Relaxed structures: Fdd2 Y3Ge5(001) on Pnma Sb2Se3(100)

3 cells of Y3Ge5(001) on 3 of Sb2Se3(100), with [3-10] along [001]; the film is strained by −1.9% and −4.8% in the plane and +2.5% along its normal. The learned potential PET-MAD placed the film on the substrate, for up to three pairs of terminations. DFT then relaxed up to 6 Å on each side of the interface, with the rest of the substrate held and the rest of the film rigid, and the same atoms of each slab alone.

The interface (60 Ge, 48 Sb, 72 Se and 36 Y atoms), relaxed in r2SCAN+rVV10:
216
Lattice="0 11.6356 0 -11.9745 0 0 0 0 51.2" pbc="T T F"
Se -10.981 2.22 6.536
Se -6.989 2.22 6.536
Se -2.998 2.22 6.536
Sb -8.989 0.526 7.409
Sb -4.997 0.526 7.409
Sb -1.006 0.526 7.409
Se -8.986 5.281 7.354
Se -4.995 5.281 7.354
Se -1.004 5.281 7.354
Se -10.977 10.084 8.533
Se -6.986 10.084 8.533
Se -2.994 10.084 8.533
Sb -10.982 4.043 8.598
Sb -6.991 4.043 8.598
Sb -2.999 4.043 8.598
Sb -8.986 7.879 9.515
Sb -4.995 7.879 9.515
Sb -1.004 7.879 9.515
Se -8.983 1.492 9.787
Se -4.991 1.492 9.787
Se -1 1.492 9.787
Se -10.981 6.416 10.618
Se -6.989 6.416 10.618
Se -2.998 6.416 10.618
Sb -10.982 11.212 10.861
Sb -6.99 11.212 10.861
Sb -2.999 11.212 10.861
Se -8.981 9.385 11.686
Se -4.989 9.385 11.686
Se -0.998 9.385 11.686
Se -10.977 3.567 12.641
Se -6.985 3.567 12.641
Se -2.994 3.567 12.641
Sb -8.981 5.378 13.42
Sb -4.989 5.378 13.42
Sb -0.998 5.378 13.42
Se -8.981 0.633 13.632
Se -4.989 0.633 13.632
Se -0.998 0.633 13.632
Se -10.977 7.304 14.522
Se -6.985 7.304 14.522
Se -2.994 7.304 14.522
Sb -10.977 1.996 14.802
Sb -6.985 1.996 14.802
Sb -2.994 1.996 14.802
Sb -8.981 9.64 15.521
Sb -4.989 9.64 15.521
Sb -0.998 9.64 15.521
Se -8.981 4.331 15.802
Se -4.989 4.331 15.802
Se -0.998 4.331 15.802
Se -10.977 11.002 16.691
Se -6.985 11.002 16.691
Se -2.994 11.002 16.691
Sb -10.977 6.258 16.903
Sb -6.985 6.258 16.903
Sb -2.994 6.258 16.903
Se -8.981 8.068 17.683
Se -4.989 8.068 17.683
Se -0.998 8.068 17.683
Se -10.977 2.251 18.637
Se -6.985 2.251 18.637
Se -2.994 2.251 18.637
Sb -8.981 0.44 19.416
Sb -4.989 0.44 19.416
Sb -0.998 0.44 19.416
Se -8.981 5.184 19.629
Se -4.989 5.184 19.629
Se -0.998 5.184 19.629
Se -10.977 10.149 20.518
Se -6.985 10.149 20.518
Se -2.994 10.149 20.518
Sb -10.977 3.822 20.799
Sb -6.985 3.822 20.799
Sb -2.994 3.822 20.799
Sb -8.981 7.814 21.518
Sb -4.989 7.814 21.518
Sb -0.998 7.814 21.518
Se -8.981 1.487 21.798
Se -4.989 1.487 21.798
Se -0.998 1.487 21.798
Se -10.977 6.451 22.688
Se -6.985 6.451 22.688
Se -2.994 6.451 22.688
Sb -10.977 11.196 22.9
Sb -6.985 11.196 22.9
Sb -2.994 11.196 22.9
Se -8.981 9.385 23.679
Se -4.989 9.385 23.679
Se -0.998 9.385 23.679
Se -6.997 3.547 24.575
Se -11.022 3.568 24.594
Se -2.995 3.56 24.602
Sb -9.007 5.533 25.398
Sb -5.026 5.49 25.375
Sb -1.005 5.511 25.445
Se -8.997 0.637 25.701
Se -5.004 0.629 25.707
Se -1.023 0.661 25.669
Se -7.007 7.296 26.334
Se -10.96 7.296 26.417
Se -3.05 7.3 26.429
Sb -10.992 2.232 26.801
Sb -3.007 2.237 26.815
Sb -7.01 2.255 26.813
Sb -1.014 10.091 27.308
Sb -8.945 10.138 27.438
Sb -5.061 10.139 27.419
Se -9.006 4.237 27.715
Se -5.007 4.25 27.72
Se -1.015 4.28 27.779
Sb -7.006 6.259 28.838
Se -11.01 11.067 28.829
Se -3 11.056 28.823
Sb -3.038 6.327 28.913
Se -7.001 11.174 28.941
Sb -10.95 6.343 28.983
Se -1.014 8.004 29.523
Se -8.903 7.988 29.691
Se -5.102 7.956 29.7
Ge -6.95 4.884 31.402
Ge -2.892 1.797 31.626
Ge -7.128 2.112 31.567
Ge -3.065 9.735 31.602
Ge -10.937 9.776 31.61
Ge -11.005 5.46 31.701
Ge -2.964 5.538 31.753
Y -0.985 7.693 32.375
Y -9.15 7.559 32.578
Y -4.868 7.561 32.598
Y -4.976 11.608 32.822
Y -1.013 3.732 32.87
Y -8.962 11.551 32.867
Y -4.847 3.728 33.019
Y -1.048 11.443 32.97
Y -9.111 3.812 33.081
Ge -6.974 9.51 33.282
Ge -11.004 1.75 33.559
Ge -7.045 5.789 33.784
Ge -6.916 1.858 34.04
Ge -3.035 1.754 34.086
Ge -11.052 9.468 34.056
Ge -2.941 9.47 34.06
Ge -11.21 5.788 34.191
Ge -2.642 5.788 34.232
Ge -8.835 9.509 35.12
Ge -5.155 9.579 35.138
Ge -9.104 1.829 35.235
Ge -0.869 1.894 35.245
Ge -4.955 5.734 35.186
Ge -8.958 5.742 35.407
Ge -4.984 1.855 35.678
Ge -1.004 9.546 35.659
Y -7.014 3.8 36.423
Y -7.037 11.498 36.438
Y -11.022 3.807 36.484
Y -2.919 3.839 36.493
Y -10.962 7.619 36.492
Y -3.064 7.625 36.537
Y -6.957 7.659 36.475
Y -10.93 11.523 36.458
Y -3.006 11.504 36.454
Ge -1.066 1.781 37.652
Ge -8.932 1.869 37.658
Ge -5.057 5.66 37.652
Ge -0.95 5.748 37.658
Ge -9.049 9.538 37.652
Ge -4.941 9.626 37.658
Ge -5.011 0.356 38.628
Ge -4.981 3.297 38.628
Ge -9.002 4.234 38.628
Ge -8.973 7.176 38.628
Ge -1.019 8.113 38.628
Ge -0.99 11.054 38.628
Ge -1.006 3.763 39.183
Ge -4.998 7.642 39.183
Ge -8.989 11.52 39.183
Y -10.985 1.822 39.968
Y -3.002 5.7 39.968
Y -6.994 9.579 39.968
Y -7.037 1.842 40.062
Y -2.957 1.806 40.063
Y -11.028 5.72 40.062
Y -6.948 5.685 40.063
Y -10.94 9.563 40.063
Y -3.045 9.599 40.062
Ge -8.986 3.669 41.146
Ge -5.005 3.85 41.149
Ge -1.004 7.548 41.146
Ge -8.996 7.728 41.149
Ge -4.995 11.426 41.146
Ge -1.013 11.607 41.149
Ge -11.209 3.763 42.27
Ge -2.784 3.762 42.274
Ge -6.776 7.641 42.274
Ge -3.226 7.642 42.27
Ge -10.767 11.519 42.274
Ge -7.218 11.52 42.27
Ge -6.998 3.762 42.692
Ge -10.989 7.64 42.692
Ge -3.006 11.519 42.692
Y -5.001 1.824 43.452
Y -8.992 5.702 43.452
Y -1.009 9.581 43.452
Y -9.052 1.814 43.698
Y -0.946 1.83 43.686
Y -4.937 5.708 43.686
Y -1.069 5.693 43.698
Y -8.929 9.587 43.686
Y -5.061 9.571 43.698
Ge -3.101 3.655 44.721
Ge -10.889 3.869 44.717
Ge -7.092 7.534 44.721
Ge -2.906 7.748 44.717
Ge -11.084 11.413 44.721
Ge -6.898 11.626 44.717

The strained slab of Fdd2 Y3Ge5(001) alone (60 Ge and 36 Y atoms), relaxed in r2SCAN+rVV10:
96
Lattice="0 11.6356 0 -11.9745 0 0 0 0 26.88" pbc="T T F"
Ge -7.077 1.714 6.881
Ge -2.931 1.89 6.881
Ge -11.068 5.593 6.881
Ge -6.922 5.768 6.881
Ge -3.085 9.471 6.881
Ge -10.914 9.647 6.881
Y -5.074 3.688 8.066
Y -8.924 3.795 8.066
Y -9.065 7.566 8.066
Y -0.941 7.673 8.066
Y -1.082 11.445 8.066
Y -4.933 11.552 8.066
Y -1.012 3.741 8.169
Y -5.003 7.62 8.169
Y -8.995 11.498 8.169
Ge -10.99 1.802 8.709
Ge -3.007 5.681 8.709
Ge -6.998 9.559 8.709
Ge -6.961 1.799 9.309
Ge -3.046 1.804 9.309
Ge -10.952 5.678 9.309
Ge -7.038 5.683 9.309
Ge -11.029 9.561 9.309
Ge -2.969 9.556 9.309
Ge -0.869 1.752 10.464
Ge -9.136 1.854 10.467
Ge -4.86 5.63 10.464
Ge -1.153 5.732 10.467
Ge -8.852 9.509 10.464
Ge -5.145 9.611 10.467
Ge -5.003 1.803 10.842
Ge -8.995 5.682 10.842
Ge -1.012 9.56 10.842
Y -11.046 3.725 11.744
Y -6.999 3.742 11.712
Y -2.951 3.76 11.742
Y -10.99 7.62 11.712
Y -6.943 7.638 11.742
Y -3.063 7.604 11.744
Y -10.934 11.517 11.742
Y -7.055 11.482 11.744
Y -3.007 11.499 11.712
Ge -8.937 1.848 12.934
Ge -1.07 1.76 12.929
Ge -5.062 5.638 12.929
Ge -0.954 5.726 12.934
Ge -9.053 9.517 12.929
Ge -4.946 9.605 12.934
Ge -5.015 0.334 13.905
Ge -4.986 3.275 13.905
Ge -9.007 4.213 13.905
Ge -8.977 7.154 13.905
Ge -1.024 8.091 13.905
Ge -0.994 11.033 13.905
Ge -1.011 3.742 14.46
Ge -5.002 7.62 14.46
Ge -8.994 11.499 14.46
Y -10.99 1.8 15.245
Y -3.007 5.679 15.245
Y -6.998 9.557 15.245
Y -7.041 1.82 15.338
Y -2.961 1.785 15.34
Y -11.033 5.699 15.338
Y -6.953 5.663 15.34
Y -10.944 9.542 15.34
Y -3.05 9.577 15.338
Ge -8.991 3.648 16.423
Ge -5.01 3.828 16.425
Ge -1.008 7.526 16.423
Ge -9.001 7.707 16.425
Ge -5 11.405 16.423
Ge -1.018 11.585 16.425
Ge -11.214 3.742 17.547
Ge -3.231 7.62 17.547
Ge -7.222 11.499 17.547
Ge -2.789 3.74 17.55
Ge -6.78 7.619 17.55
Ge -10.772 11.498 17.55
Ge -7.002 3.74 17.969
Ge -10.994 7.619 17.969
Ge -3.011 11.497 17.969
Y -5.005 1.802 18.729
Y -8.997 5.681 18.729
Y -1.014 9.559 18.729
Y -9.057 1.793 18.974
Y -0.951 1.808 18.963
Y -4.942 5.687 18.963
Y -1.074 5.671 18.974
Y -5.065 9.55 18.974
Y -8.934 9.565 18.963
Ge -3.105 3.634 19.998
Ge -10.894 3.847 19.994
Ge -7.097 7.512 19.998
Ge -2.911 7.726 19.994
Ge -11.088 11.391 19.998
Ge -6.902 11.604 19.994
